Relaxed structures from a DFT study of the gas-phase silylation Mo(CH2CHCH2)Cp(CO)2 + Si2H6 → Mo(SiH3)Cp(CO)2 + SiH3CH2CHCH2

They can include metastable forms and fragments. Learned potentials proposed many of the starting structures.

A free molecule (7 C, 8 H, 1 Mo, 2 O and 1 Si atoms, singlet), relaxed in ωB97X-D3(BJ):
19
pbc="F F F"
Mo 0.326 0.061 -0.317
C -0.633 0.685 1.671
H -0.025 0.958 2.533
C -1.101 1.577 0.661
H -0.926 2.651 0.619
C -1.889 0.813 -0.258
H -2.4 1.199 -1.139
C -1.916 -0.531 0.197
H -2.428 -1.36 -0.294
C -1.141 -0.62 1.385
H -0.988 -1.516 1.985
C 0.75 1.006 -2.008
O 0.997 1.581 -2.972
C 2.069 0.803 0.151
O 3.085 1.266 0.452
Si 1.595 -1.874 -0.34
H 2.94 -2.117 -0.936
H 1.152 -3.23 0.113
H 0.532 -1.354 -1.504

The products' complex (10 C, 16 H, 1 Mo, 2 O and 2 Si atoms, singlet), relaxed in ωB97X-D3(BJ):
31
pbc="F F F"
Mo -0.333 -0.625 -0.186
C -1.832 1.08 -0.605
H -1.999 1.315 -1.66
H -2.743 0.869 -0.037
C -0.716 1.651 0.04
H -0.822 1.759 1.124
C 0.158 2.735 -0.559
H -0.393 3.693 -0.5
H 0.366 2.565 -1.625
C 0.979 -1.463 1.554
H 2.065 -1.485 1.48
C 0.087 -2.492 1.113
H 0.382 -3.463 0.719
C -1.248 -2.087 1.414
H -2.151 -2.663 1.215
C -1.184 -0.8 1.995
H -2.037 -0.206 2.323
C 0.196 -0.419 2.098
H 0.578 0.506 2.528
C -1.628 -1.133 -1.563
O -2.431 -1.468 -2.321
C 1.064 0.117 -1.338
O 1.926 0.546 -1.977
Si 0.701 -2.367 -1.713
H 0.822 -1.978 -3.142
H -0.11 -3.619 -1.695
H 2.066 -2.751 -1.246
Si 1.743 2.984 0.417
H 2.545 1.741 0.537
H 1.367 3.404 1.799
H 2.579 4.054 -0.188

An intermediate (10 C, 16 H, 1 Mo, 2 O and 2 Si atoms, singlet), relaxed in ωB97X-D3(BJ):
31
pbc="F F F"
Mo 0.438 0.679 0.234
C -2.757 -1.806 -0.965
H -3.544 -1.076 -0.734
H -3.037 -2.863 -0.926
C -1.522 -1.423 -1.313
H -0.798 -2.203 -1.571
C -1.03 -0.022 -1.412
H -1.866 0.683 -1.289
H -0.67 0.151 -2.438
C -1.58 0.404 1.41
H -2.461 -0.03 0.946
C -0.563 -0.339 2.063
H -0.586 -1.409 2.258
C 0.435 0.592 2.502
H 1.331 0.335 3.065
C 0.032 1.903 2.103
H 0.555 2.833 2.321
C -1.217 1.775 1.414
H -1.799 2.59 0.984
C 0.443 2.298 -0.955
O 0.408 3.268 -1.557
C 2.379 1.037 0.518
O 3.475 1.259 0.759
Si 1.46 -1.659 0.372
H 1.901 -1.831 1.792
H 0.541 -2.794 0.099
H 2.702 -1.925 -0.407
Si 1.639 -0.016 -1.938
H 1.296 0.934 -3.036
H 3.126 0.019 -1.866
H 1.268 -1.368 -2.436
